Relaxed crystal structures

Fe8O9 (P1), relaxed in r2SCAN+U:
{"group": "P1", "cell": {"a": 3.061, "b": 8.067, "c": 8.141, "alpha": 66.84, "beta": 79.25, "gamma": 79.72}, "sites": [["Fe", "1a", 0, 0, 0], ["Fe", "1a", 0.0712, 0.4036, 0.404], ["Fe", "1a", 0.2354, 0.8733, 0.7029], ["Fe", "1a", 0.3181, 0.3054, 0.0469], ["Fe", "1a", 0.4494, 0.7501, 0.363], ["Fe", "1a", 0.6673, 0.6407, 0.0411], ["Fe", "1a", 0.7811, 0.0791, 0.3737], ["Fe", "1a", 0.8927, 0.5122, 0.7122], ["O", "1a", 0.0608, 0.6996, 0.183], ["O", "1a", 0.1938, 0.1266, 0.4993], ["O", "1a", 0.2584, 0.5905, 0.8895], ["O", "1a", 0.403, 0.0187, 0.2127], ["O", "1a", 0.5063, 0.493, 0.5276], ["O", "1a", 0.6038, 0.8983, 0.8753], ["O", "1a", 0.6718, 0.3675, 0.2127], ["O", "1a", 0.8538, 0.8062, 0.5433], ["O", "1a", 0.9335, 0.2655, 0.8997]]}
